Relaxed surfaces of MnTa4C2S4 (P2/m)

Miller indices refer to the conventional cell with roughly a = 5.8 Å, b = 3.3 Å, c = 9.0 Å, beta = 101.5°. A slab's termination, or an adsorbate's site, needn't be the most stable one. Unless it was free, the lattice is the bulk crystal's, which may come from another functional.

A (001) slab (8 C, 4 Mn, 16 S and 16 Ta atoms), relaxed in r2SCAN+rVV10:
44
Lattice="5.7485 0 0 0 6.6588 0 0 0 32.3441" pbc="T T F"
Mn 5.716 3.329 7.693
S 1.883 0 9.034
S 4.737 1.634 9.03
S 1.92 3.329 9.03
S 4.737 5.025 9.03
Ta 0.013 0 10.653
Ta 2.817 1.619 10.677
Ta 5.699 3.329 10.704
Ta 2.817 5.04 10.677
C 3.797 0 11.81
C 0.921 1.664 11.8
C 3.79 3.329 11.815
C 0.921 4.995 11.8
Ta 1.834 0 12.927
Ta 4.786 1.631 12.929
Ta 1.855 3.329 12.905
Ta 4.786 5.028 12.929
S 5.689 0 14.6
S 2.852 1.664 14.585
S 5.683 3.329 14.57
S 2.852 4.994 14.585
Mn 1.858 0 16.181
Mn 1.82 3.329 16.163
S 3.738 3.329 17.744
S 3.743 0 17.773
S 0.826 1.665 17.758
S 0.826 4.994 17.758
Ta 1.823 0 19.439
Ta 4.64 1.699 19.414
Ta 1.844 3.329 19.417
Ta 4.64 4.96 19.414
C 5.636 0 20.528
C 2.757 1.665 20.544
C 5.63 3.329 20.533
C 2.757 4.994 20.544
Ta 3.728 0 21.639
Ta 0.862 1.711 21.666
Ta 3.666 3.329 21.69
Ta 0.862 4.948 21.666
S 1.758 0 23.314
S 4.69 1.696 23.314
S 1.796 3.329 23.309
S 4.69 4.963 23.314
Mn 3.711 0 24.651

A (001) slab (8 C, 4 Mn, 16 S and 16 Ta atoms), relaxed in r2SCAN+rVV10 with the first 18 atoms held:
44
Lattice="5.7485 0 0 0 6.6588 0 0 0 30.7582" pbc="T T F"
C 3.794 0 11.811
C 0.92 1.665 11.811
C 3.794 3.329 11.811
C 0.92 4.994 11.811
Ta 1.841 0 12.919
Ta 4.786 1.665 12.923
Ta 1.841 3.329 12.919
Ta 4.786 4.994 12.923
S 5.682 0 14.585
S 2.852 1.665 14.586
S 5.682 3.329 14.585
S 2.852 4.994 14.586
Mn 1.839 0 16.172
Mn 1.839 3.329 16.172
S 3.745 0 17.759
S 0.827 1.665 17.758
S 3.745 3.329 17.759
S 0.827 4.994 17.758
Mn 0.005 0 7.495
Mn 0.005 3.329 7.495
S 1.911 0 9.033
S 4.732 1.665 9
S 1.911 3.329 9.033
S 4.732 4.994 9
Ta 5.739 0 10.701
Ta 2.808 1.665 10.704
Ta 5.739 3.329 10.701
Ta 2.808 4.994 10.704
Ta 1.87 0 19.426
Ta 4.604 1.665 19.422
Ta 1.87 3.329 19.426
Ta 4.604 4.994 19.422
C 5.629 0 20.518
C 5.629 3.329 20.518
C 2.754 1.665 20.567
C 2.754 4.994 20.567
Ta 3.683 0 21.729
Ta 0.863 1.665 21.684
Ta 3.683 3.329 21.729
Ta 0.863 4.994 21.684
S 1.78 0 23.299
S 4.675 1.665 23.278
S 1.78 3.329 23.299
S 4.675 4.994 23.278

A (101) slab (12 C, 6 Mn, 24 S and 24 Ta atoms), relaxed in r2SCAN+rVV10 with the first 22 atoms held:
66
Lattice="6.6588 0 0 0 11.5606 0 0 0 26.5027" pbc="T T F"
S 0 9.112 11.787
S 3.329 9.112 11.787
Mn 0 0 12.183
Mn 3.329 0 12.183
Ta 1.665 4.29 12.164
Ta 4.994 4.29 12.164
C 0 5.78 12.183
C 3.329 5.78 12.183
Ta 1.665 7.271 12.202
Ta 4.994 7.271 12.202
S 0 2.448 12.58
S 3.329 2.448 12.58
S 1.665 11.029 13.988
S 4.994 11.029 13.988
Ta 0 9.107 14.32
Ta 3.329 9.107 14.32
Ta 0 6.226 14.384
Ta 3.329 6.226 14.384
C 1.665 7.667 14.352
C 4.994 7.667 14.352
S 1.665 4.305 14.716
S 4.994 4.305 14.716
S 0 5.349 7.372
S 3.329 5.349 7.372
S 0 10.399 7.461
S 3.329 10.399 7.461
C 0 2.048 7.775
C 3.329 2.048 7.775
Ta 1.665 0.655 8.005
Ta 4.994 0.655 8.005
Ta 1.665 3.512 7.958
Ta 4.994 3.512 7.958
Mn 0 8.033 8.042
Mn 3.329 8.033 8.042
S 1.665 7.32 9.616
S 4.994 7.32 9.616
C 1.665 3.908 10.019
C 4.994 3.908 10.019
Ta 0 5.356 9.982
Ta 3.329 5.356 9.982
Ta 0 2.416 10.073
Ta 3.329 2.416 10.073
S 1.665 0.481 10.358
S 4.994 0.481 10.358
S 0 1.376 16.011
S 3.329 1.376 16.011
Ta 1.665 11.095 16.43
Ta 4.994 11.095 16.43
Ta 1.665 8.08 16.548
Ta 4.994 8.08 16.548
C 0 9.567 16.466
C 3.329 9.567 16.466
Mn 0 3.843 16.726
Mn 3.329 3.843 16.726
S 0 6.26 16.949
S 3.329 6.26 16.949
Ta 0 1.264 18.366
Ta 3.329 1.264 18.366
S 1.665 3.195 18.527
S 4.994 3.195 18.527
Ta 0 10.009 18.521
Ta 3.329 10.009 18.521
C 1.665 11.488 18.687
C 4.994 11.488 18.687
S 1.665 8.265 19.121
S 4.994 8.265 19.121

A (102) slab (16 C, 8 Mn, 32 S and 32 Ta atoms), relaxed in r2SCAN+rVV10 with the first 40 atoms held:
88
Lattice="6.6588 0 0 0 15.9351 0 0 0 28.7506" pbc="T T F"
Ta 1.665 0.688 11.782
Ta 4.994 0.688 11.782
S 1.665 9.643 11.861
S 4.994 9.643 11.861
C 0 15.184 12.17
C 3.329 15.184 12.17
S 1.665 4.79 12.478
S 4.994 4.79 12.478
Ta 1.665 13.745 12.557
Ta 4.994 13.745 12.557
Ta 0 3.032 13.32
Ta 3.329 3.032 13.32
S 0 12.086 13.458
S 3.329 12.086 13.458
C 1.665 1.654 13.743
C 4.994 1.654 13.743
Mn 0 9.622 13.743
Mn 3.329 9.622 13.743
S 0 7.158 14.028
S 3.329 7.158 14.028
Ta 0 0.277 14.166
Ta 3.329 0.277 14.166
Ta 1.665 5.499 14.929
Ta 4.994 5.499 14.929
S 1.665 14.453 15.008
S 4.994 14.453 15.008
C 0 4.06 15.316
C 3.329 4.06 15.316
S 1.665 9.601 15.624
S 4.994 9.601 15.624
Ta 1.665 2.62 15.703
Ta 4.994 2.62 15.703
Ta 0 7.843 16.466
Ta 3.329 7.843 16.466
S 0 0.962 16.604
S 3.329 0.962 16.604
C 1.665 6.465 16.889
C 4.994 6.465 16.889
Mn 0 14.433 16.889
Mn 3.329 14.433 16.889
Mn 0 15.714 7.427
Mn 3.329 15.714 7.427
S 0 13.263 7.655
S 3.329 13.263 7.655
Ta 1.665 11.736 8.758
Ta 4.994 11.736 8.758
C 0 10.291 8.988
C 3.329 10.291 8.988
S 1.665 15.899 9.256
S 4.994 15.899 9.256
S 0 7.137 9.583
S 3.329 7.137 9.583
Ta 1.665 9.03 9.594
Ta 4.994 9.03 9.594
Ta 0 14.163 10.183
Ta 3.329 14.163 10.183
C 1.665 12.774 10.595
C 4.994 12.774 10.595
Mn 0 5.009 10.745
Mn 3.329 5.009 10.745
S 0 2.416 10.855
S 3.329 2.416 10.855
Ta 0 11.358 11.06
Ta 3.329 11.358 11.06
S 0 11.931 17.031
S 3.329 11.931 17.031
Ta 0 5.021 17.353
Ta 3.329 5.021 17.353
Ta 1.665 10.289 17.953
Ta 4.994 10.289 17.953
S 1.665 3.351 18.118
S 4.994 3.351 18.118
C 0 8.833 18.417
C 3.329 8.833 18.417
Ta 1.665 7.392 18.894
Ta 4.994 7.392 18.894
S 1.665 14.367 18.886
S 4.994 14.367 18.886
Ta 0 12.497 19.317
Ta 3.329 12.497 19.317
S 0 5.757 19.741
S 3.329 5.757 19.741
C 1.665 11.293 20.006
C 4.994 11.293 20.006
Ta 0 9.82 20.262
Ta 3.329 9.82 20.262
S 1.665 8.306 21.314
S 4.994 8.306 21.314
